Relaxed structures from a DFT study of CH3CH2CH2C adsorbed on Ni/Si-terminated NiSi(010) (axes b < a < c)

They can include metastable forms and reference structures, such as a clean host or a free molecule. Learned potentials proposed many of the starting structures, and made any amorphous part.

A slab (C4H7Ni40Si40), relaxed in rev-vdW-DF2 with the first 32 atoms held:
91
Lattice="11.2008 0 0 -5.6004 10.3126 0 0 0 25" pbc="T T F"
Ni 1.742 0.04 6
Ni 7.342 0.04 6
Si -0.473 0.931 6
Si 5.128 0.931 6
Ni 1.058 2.618 6
Ni 6.659 2.618 6
Si 3.273 3.509 6
Si 8.873 3.509 6
Ni 1.742 5.196 6
Ni 7.343 5.196 6
Si -0.473 6.087 6
Si 5.128 6.087 6
Ni 1.058 7.774 6
Ni 6.659 7.774 6
Si -2.328 8.666 6
Si 3.273 8.666 6
Si 2.328 1.647 7.682
Si 7.928 1.647 7.682
Ni -1.058 2.538 7.682
Ni 4.542 2.538 7.682
Si 0.473 4.225 7.682
Si 6.073 4.225 7.682
Ni -1.742 5.117 7.682
Ni 3.858 5.117 7.682
Si -3.273 6.803 7.682
Si 2.328 6.803 7.682
Ni -1.058 7.695 7.682
Ni 4.542 7.695 7.682
Si 0.473 9.382 7.682
Si 6.073 9.382 7.682
Ni -1.742 10.273 7.682
Ni 3.858 10.273 7.682
Ni 7.349 0.06 9.342
Ni 1.056 2.619 9.342
Si -0.436 6.056 9.326
Ni 1.07 7.788 9.342
Si -2.361 8.697 9.312
Ni 1.735 0.057 9.371
Si -0.477 0.935 9.352
Si 5.124 0.943 9.363
Ni 6.648 2.633 9.353
Si 3.267 3.517 9.356
Si 8.858 3.517 9.352
Ni 1.749 5.202 9.381
Ni 7.34 5.208 9.369
Si 5.122 6.102 9.371
Ni 6.659 7.789 9.392
Si 3.269 8.68 9.351
Ni -1.042 7.699 10.835
Si 7.92 1.64 11.04
Ni -1.083 2.525 11.018
Ni 4.502 2.55 11.042
Si 0.45 4.188 11.025
Si 6.045 4.214 11.035
Ni -1.703 5.115 11.042
Si -3.188 6.81 11.031
Ni 4.509 7.714 11.048
Si 0.467 9.407 11.007
Si 6.047 9.398 11.049
Ni 3.863 10.283 11.049
Si 2.325 1.636 11.057
Ni 3.847 5.139 11.06
Si 2.306 6.824 11.063
Ni -1.717 10.266 11.053
Ni 7.356 5.221 12.538
Ni 6.717 7.82 12.509
Ni 1.785 0.027 12.584
Ni 7.298 0.105 12.596
Ni 1.046 2.648 12.598
Ni 6.647 2.654 12.582
Ni 1.642 5.248 12.561
Si 5.256 6.104 12.626
Ni 0.943 7.837 12.579
Si 3.095 8.652 12.648
Si -0.363 0.889 12.688
Si 5.166 0.931 12.689
Si 3.149 3.527 12.671
Si 8.787 3.463 12.661
Si -2.28 8.565 12.706
Si -0.52 6.08 12.774
C -0.906 7.666 13.659
H -2.769 6.046 15.062
C -0.616 7.981 15.119
H -0.279 9.03 15.213
H 0.217 7.351 15.484
H -2.647 8.464 15.7
C -2.372 6.344 16.047
C -1.846 7.775 16.027
H -1.577 5.629 16.315
H -3.188 6.231 16.776
H -1.566 8.086 17.047

A slab (C4H7Ni40Si40), relaxed in rev-vdW-DF2 with the first 32 atoms held:
91
Lattice="11.2008 0 0 -5.6004 10.3126 0 0 0 25" pbc="T T F"
Ni 1.742 0.04 6
Ni 7.342 0.04 6
Si -0.473 0.931 6
Si 5.128 0.931 6
Ni 1.058 2.618 6
Ni 6.659 2.618 6
Si 3.273 3.509 6
Si 8.873 3.509 6
Ni 1.742 5.196 6
Ni 7.343 5.196 6
Si -0.473 6.087 6
Si 5.128 6.087 6
Ni 1.058 7.774 6
Ni 6.659 7.774 6
Si -2.328 8.666 6
Si 3.273 8.666 6
Si 2.328 1.647 7.682
Si 7.928 1.647 7.682
Ni -1.058 2.538 7.682
Ni 4.542 2.538 7.682
Si 0.473 4.225 7.682
Si 6.073 4.225 7.682
Ni -1.742 5.117 7.682
Ni 3.858 5.117 7.682
Si -3.273 6.803 7.682
Si 2.328 6.803 7.682
Ni -1.058 7.695 7.682
Ni 4.542 7.695 7.682
Si 0.473 9.382 7.682
Si 6.073 9.382 7.682
Ni -1.742 10.273 7.682
Ni 3.858 10.273 7.682
Ni 1.731 0.049 9.344
Si 5.167 0.963 9.31
Ni 1.056 2.641 9.341
Ni 7.347 5.193 9.341
Si -2.362 8.633 9.328
Ni 7.344 0.049 9.391
Si -0.465 0.947 9.35
Ni 6.668 2.639 9.371
Si 3.281 3.519 9.364
Si 8.88 3.512 9.351
Ni 1.755 5.206 9.353
Si -0.456 6.096 9.353
Si 5.136 6.096 9.355
Ni 1.063 7.788 9.369
Ni 6.652 7.785 9.379
Si 3.281 8.677 9.371
Ni -1.756 10.279 10.831
Si 2.335 1.674 11.009
Ni -1.065 2.546 11.048
Si 0.478 4.217 11.039
Ni -1.719 5.104 11.02
Ni 3.899 5.128 11.038
Si -3.257 6.764 11.025
Si 2.357 6.791 11.036
Ni -1.1 7.691 11.046
Si 0.388 9.386 11.028
Ni 3.889 10.293 11.042
Si 7.952 1.662 11.05
Ni 4.52 2.525 11.054
Si 6.074 4.213 11.053
Ni 4.553 7.711 11.062
Si 6.09 9.4 11.063
Ni 7.284 0.081 12.511
Ni 1.045 7.797 12.533
Ni 1.852 0.104 12.576
Si -0.3 0.917 12.643
Ni 6.613 2.605 12.585
Ni 1.099 2.683 12.593
Ni 1.754 5.226 12.581
Ni 7.35 5.221 12.597
Ni 6.752 7.827 12.562
Si 3.144 8.678 12.63
Si 5.078 0.826 12.704
Si 3.234 3.504 12.692
Si 8.761 3.465 12.693
Si -0.385 6.04 12.657
Si 5.245 6.103 12.671
Si -2.29 8.658 12.771
C -1.899 10.244 13.654
C 3.408 0.239 15.114
H -0.133 8.51 15.064
H 3.119 1.301 15.22
H -3.057 9.956 15.461
H 5.455 0.61 15.723
C -0.534 8.817 16.044
C -0.985 10.274 16.033
H -1.37 8.141 16.288
H 0.261 8.653 16.787
H 4.34 0.275 17.053

A slab (C4H7Ni40Si40), relaxed in rev-vdW-DF2 with the first 32 atoms held:
91
Lattice="11.2008 0 0 -5.6004 10.3126 0 0 0 25" pbc="T T F"
Ni 1.742 0.04 6
Ni 7.342 0.04 6
Si -0.473 0.931 6
Si 5.128 0.931 6
Ni 1.058 2.618 6
Ni 6.659 2.618 6
Si 3.273 3.509 6
Si 8.873 3.509 6
Ni 1.742 5.196 6
Ni 7.343 5.196 6
Si -0.473 6.087 6
Si 5.128 6.087 6
Ni 1.058 7.774 6
Ni 6.659 7.774 6
Si -2.328 8.666 6
Si 3.273 8.666 6
Si 2.328 1.647 7.682
Si 7.928 1.647 7.682
Ni -1.058 2.538 7.682
Ni 4.542 2.538 7.682
Si 0.473 4.225 7.682
Si 6.073 4.225 7.682
Ni -1.742 5.117 7.682
Ni 3.858 5.117 7.682
Si -3.273 6.803 7.682
Si 2.328 6.803 7.682
Ni -1.058 7.695 7.682
Ni 4.542 7.695 7.682
Si 0.473 9.382 7.682
Si 6.073 9.382 7.682
Ni -1.742 10.273 7.682
Ni 3.858 10.273 7.682
Ni 7.349 0.059 9.345
Ni 1.057 2.62 9.345
Si -0.431 6.054 9.32
Ni 1.072 7.789 9.34
Si -2.365 8.697 9.309
Ni 1.735 0.058 9.371
Si -0.475 0.936 9.35
Si 5.126 0.941 9.361
Ni 6.648 2.632 9.354
Si 3.268 3.52 9.358
Si 8.856 3.514 9.35
Ni 1.75 5.203 9.384
Ni 7.338 5.207 9.366
Si 5.12 6.101 9.373
Ni 6.658 7.789 9.389
Si 3.269 8.679 9.352
Ni -1.041 7.693 10.825
Si 7.919 1.641 11.044
Ni -1.085 2.523 11.021
Ni 4.504 2.55 11.038
Si 0.443 4.189 11.025
Si 6.046 4.215 11.036
Ni -1.71 5.114 11.026
Si -3.19 6.811 11.028
Ni 4.511 7.716 11.049
Si 0.466 9.398 11.011
Ni -1.716 10.262 11.048
Ni 3.865 10.286 11.047
Si 2.327 1.633 11.057
Ni 3.848 5.144 11.069
Si 2.299 6.827 11.072
Si 6.052 9.396 11.051
Ni 7.361 5.222 12.537
Ni 6.729 7.823 12.518
Ni 1.795 0.021 12.586
Ni 7.29 0.106 12.599
Ni 1.046 2.647 12.596
Ni 6.644 2.654 12.583
Ni 1.633 5.244 12.558
Si 5.267 6.109 12.625
Ni 0.936 7.842 12.606
Si 3.096 8.668 12.634
Si -0.354 0.884 12.686
Si 5.159 0.931 12.689
Si 3.147 3.525 12.665
Si 8.786 3.465 12.664
Si -2.256 8.559 12.706
Si -0.536 6.089 12.755
C -0.906 7.652 13.695
H 1.785 6.562 14.821
C -0.762 7.902 15.194
H -0.27 8.879 15.366
H -1.785 8.009 15.604
H -0.46 5.832 15.737
C 1.48 6.795 15.858
C -0.038 6.819 16.006
H 1.922 7.77 16.115
H 1.931 6.029 16.507
H -0.287 6.976 17.069

A slab (C4H7Ni40Si40), relaxed in rev-vdW-DF2 with the first 32 atoms held:
91
Lattice="11.2008 0 0 -5.6004 10.3126 0 0 0 25" pbc="T T F"
Ni 1.742 0.04 6
Ni 7.342 0.04 6
Si -0.473 0.931 6
Si 5.128 0.931 6
Ni 1.058 2.618 6
Ni 6.659 2.618 6
Si 3.273 3.509 6
Si 8.873 3.509 6
Ni 1.742 5.196 6
Ni 7.343 5.196 6
Si -0.473 6.087 6
Si 5.128 6.087 6
Ni 1.058 7.774 6
Ni 6.659 7.774 6
Si -2.328 8.666 6
Si 3.273 8.666 6
Si 2.328 1.647 7.682
Si 7.928 1.647 7.682
Ni -1.058 2.538 7.682
Ni 4.542 2.538 7.682
Si 0.473 4.225 7.682
Si 6.073 4.225 7.682
Ni -1.742 5.117 7.682
Ni 3.858 5.117 7.682
Si -3.273 6.803 7.682
Si 2.328 6.803 7.682
Ni -1.058 7.695 7.682
Ni 4.542 7.695 7.682
Si 0.473 9.382 7.682
Si 6.073 9.382 7.682
Ni -1.742 10.273 7.682
Ni 3.858 10.273 7.682
Ni 1.747 0.037 9.341
Si 3.238 3.477 9.327
Ni 1.732 5.206 9.343
Si -0.464 6.103 9.35
Si 5.165 6.119 9.312
Ni 1.056 7.798 9.341
Ni 7.356 0.05 9.352
Si -0.464 0.939 9.355
Si 5.144 0.939 9.353
Ni 1.052 2.628 9.379
Ni 6.663 2.631 9.37
Si 8.882 3.521 9.371
Ni 7.345 5.206 9.391
Ni 6.668 7.795 9.372
Si -2.32 8.669 9.351
Si 3.281 8.677 9.364
Ni 3.843 5.123 10.835
Si 2.345 1.608 11.024
Si 7.957 1.632 11.035
Ni 4.501 2.534 11.043
Si 5.986 4.231 11.027
Ni -1.709 5.136 11.042
Si -3.246 6.818 11.049
Si 2.335 6.831 11.008
Ni -1.063 7.704 11.046
Si 0.478 9.377 11.041
Ni -1.718 10.261 11.023
Ni 3.899 10.285 11.039
Ni -1.046 2.554 11.061
Si 0.492 4.243 11.063
Ni 4.519 7.684 11.055
Si 6.074 9.371 11.053
Ni 6.644 2.641 12.529
Ni 7.285 5.236 12.507
Ni 1.751 0.066 12.598
Ni 7.352 0.073 12.584
Ni 1.155 2.671 12.563
Si 8.744 3.519 12.627
Ni 1.856 5.261 12.573
Si -0.3 6.074 12.642
Ni 1.098 7.839 12.591
Ni 6.613 7.76 12.581
Si -0.354 0.948 12.673
Si 5.211 0.888 12.665
Si 5.077 5.984 12.704
Si -2.44 8.621 12.691
Si 3.231 8.662 12.692
Si 3.317 3.495 12.774
C 3.708 5.088 13.657
H 6.198 4.899 15.14
C 3.33 5.387 15.102
H 2.295 5.056 15.298
H 3.343 6.481 15.27
H 4.209 3.61 15.972
C 4.255 4.702 16.13
C 5.705 5.173 16.088
H 5.774 6.268 16.196
H 6.291 4.717 16.9
H 3.833 4.894 17.131

A slab (C4H7Ni40Si40), relaxed in rev-vdW-DF2 with the first 32 atoms held:
91
Lattice="11.2008 0 0 -5.6004 10.3126 0 0 0 25" pbc="T T F"
Ni 1.742 0.04 6
Ni 7.342 0.04 6
Si -0.473 0.931 6
Si 5.128 0.931 6
Ni 1.058 2.618 6
Ni 6.659 2.618 6
Si 3.273 3.509 6
Si 8.873 3.509 6
Ni 1.742 5.196 6
Ni 7.343 5.196 6
Si -0.473 6.087 6
Si 5.128 6.087 6
Ni 1.058 7.774 6
Ni 6.659 7.774 6
Si -2.328 8.666 6
Si 3.273 8.666 6
Si 2.328 1.647 7.682
Si 7.928 1.647 7.682
Ni -1.058 2.538 7.682
Ni 4.542 2.538 7.682
Si 0.473 4.225 7.682
Si 6.073 4.225 7.682
Ni -1.742 5.117 7.682
Ni 3.858 5.117 7.682
Si -3.273 6.803 7.682
Si 2.328 6.803 7.682
Ni -1.058 7.695 7.682
Ni 4.542 7.695 7.682
Si 0.473 9.382 7.682
Si 6.073 9.382 7.682
Ni -1.742 10.273 7.682
Ni 3.858 10.273 7.682
Si 5.165 0.897 9.325
Ni 6.671 2.632 9.34
Si 3.236 3.541 9.309
Ni 7.35 5.216 9.343
Ni 1.056 7.775 9.344
Ni 7.349 0.046 9.385
Ni 1.74 0.051 9.368
Si -0.478 0.945 9.37
Ni 1.058 2.633 9.389
Si 8.87 3.525 9.351
Ni 1.734 5.213 9.37
Si -0.478 6.092 9.353
Si 5.125 6.098 9.363
Ni 6.649 7.789 9.354
Si -2.342 8.672 9.353
Si 3.267 8.674 9.357
Ni 4.558 2.54 10.829
Si 2.41 1.655 11.029
Ni -1.088 2.559 11.046
Si 6.067 4.247 11.007
Si -3.281 6.794 11.043
Ni -1.085 7.679 11.024
Ni 4.503 7.705 11.039
Si 0.445 9.342 11.026
Si 6.045 9.371 11.034
Ni -1.706 10.272 11.041
Si 7.91 1.674 11.061
Si 0.45 4.241 11.05
Ni -1.735 5.126 11.053
Ni 3.884 5.106 11.052
Si 2.326 6.789 11.056
Ni 3.851 10.297 11.06
Ni 1.755 0.066 12.536
Ni 7.243 0.095 12.546
Ni 1.12 2.664 12.515
Si -0.341 0.95 12.625
Ni 6.548 2.685 12.584
Si 8.7 3.498 12.649
Ni 1.792 5.178 12.586
Ni 7.295 5.258 12.598
Ni 1.048 7.802 12.595
Ni 6.642 7.808 12.581
Si 3.33 3.399 12.709
Si -0.356 6.041 12.689
Si 5.164 6.085 12.687
Si -2.422 8.62 12.662
Si 3.147 8.686 12.664
Si 5.079 0.948 12.754
C 4.689 2.501 13.69
C 4.941 2.847 15.151
H 5.243 3.91 15.214
H -0.273 10.308 15.231
H 6.919 1.982 15.318
H 3.974 2.778 15.689
C 5.974 1.988 15.892
C 5.513 0.557 16.162
H 4.578 0.547 16.744
H 0.672 10.307 16.723
H 6.201 2.48 16.852
